Relaxed structures from a DFT study of the aqueous cleavage of the Ge-Si bond of GeH(SiH3)F-SiH3 (a cluster model of SiGe) by OH⁻; 3 further explicit waters

They can include metastable forms and fragments. Learned potentials proposed many of the starting structures.

The reactants' complex (1 F, 1 Ge, 14 H, 4 O and 2 Si atoms, charge -1, singlet), relaxed in B3LYP-D4 in a continuum of water:
22
pbc="F F F"
F -0.553 2.097 -0.09
Ge -0.546 1.301 1.573
Si 1.759 0.751 1.969
Si -2.151 -0.479 1.416
O 1 -2.853 -0.51
O 1.637 1.061 -1.691
O 0.264 -1.106 -2.287
O -1.848 0.457 -2.112
H -1.033 2.472 2.451
H 2.124 -0.497 1.26
H 1.917 0.555 3.432
H 2.619 1.872 1.516
H -3.44 0.051 0.91
H -1.643 -1.55 0.531
H -2.332 -1.008 2.792
H 1.517 -2.344 0.131
H 1.139 0.217 -1.943
H 0.971 1.589 -1.222
H 0.721 -2.173 -1.217
H 0.46 -1.392 -3.191
H -1.525 1.144 -1.505
H -1.057 -0.166 -2.211

The products' complex (1 F, 1 Ge, 14 H, 4 O and 2 Si atoms, charge -1, singlet), relaxed in B3LYP-D4 in a continuum of water:
22
pbc="F F F"
F 2.519 -0.085 -0.684
Ge 0.74 -0.276 -1.787
Si 0.363 -2.066 -0.249
Si -2.876 0.538 0.872
O 0.4 1.421 -1.144
O -0.825 -0.344 -2.878
O 2.846 0.278 1.86
O 0.631 2.004 1.55
H 1.677 -0.299 -3.006
H 1.479 -3.044 -0.334
H -0.909 -2.788 -0.522
H 0.308 -1.527 1.133
H -2.623 1.964 0.555
H -2.184 0.171 2.13
H -4.336 0.32 1.031
H -2.377 -0.313 -0.234
H -1.629 -0.462 -2.35
H -0.441 1.725 -1.52
H 2.741 0.09 0.885
H 2.6 -0.548 2.302
H 0.506 1.807 0.592
H 1.39 1.433 1.798

An intermediate (1 F, 1 Ge, 14 H, 4 O and 2 Si atoms, charge -1, singlet), relaxed in B3LYP-D4 in a continuum of water:
22
pbc="F F F"
F 0.435 -2.198 -0.223
Ge 0.202 -0.228 0.911
Si 1.541 0.474 -0.935
Si 1.253 -1.525 2.614
O -0.156 1.462 1.79
O -1.405 -1.901 -1.987
O -1.435 2.696 -0.233
O -2.435 0.728 -2.014
H -1.292 -0.498 0.676
H 2.828 -0.272 -0.937
H 1.867 1.926 -0.851
H 0.863 0.236 -2.234
H 1.477 -0.736 3.858
H 2.577 -2.012 2.143
H 0.42 -2.705 2.967
H -0.942 2.323 0.548
H -0.668 -2.044 -1.319
H -0.993 -2.049 -2.85
H 0.662 1.908 2.056
H -0.786 3.244 -0.699
H -2.008 1.321 -1.358
H -2.004 -0.15 -1.924

An intermediate (1 F, 1 Ge, 14 H, 4 O and 2 Si atoms, charge -1, singlet), relaxed in B3LYP-D4 in a continuum of water:
22
pbc="F F F"
F -0.755 -3.411 -1.285
Ge -0.714 -1.933 -0.149
Si -3.056 -1.473 -0.034
Si 2.196 1.913 -1.147
O 2.036 0.08 2.04
O 0.258 -0.98 -1.346
O -0.989 2.182 -0.084
O -0.599 -0.121 1.319
H 0.13 -2.588 0.953
H -3.8 -2.319 -1
H -3.279 -0.041 -0.354
H -3.54 -1.753 1.341
H 2.902 1.332 -2.367
H 2.812 3.306 -1.211
H 3.176 1.351 -0.107
H 0.341 -0.046 1.621
H 2.453 -0.795 2.058
H 2.432 0.524 1.263
H -0.083 2.114 -0.51
H -1.612 1.993 -0.805
H 0.484 -0.072 -1.057
H -0.792 0.737 0.858
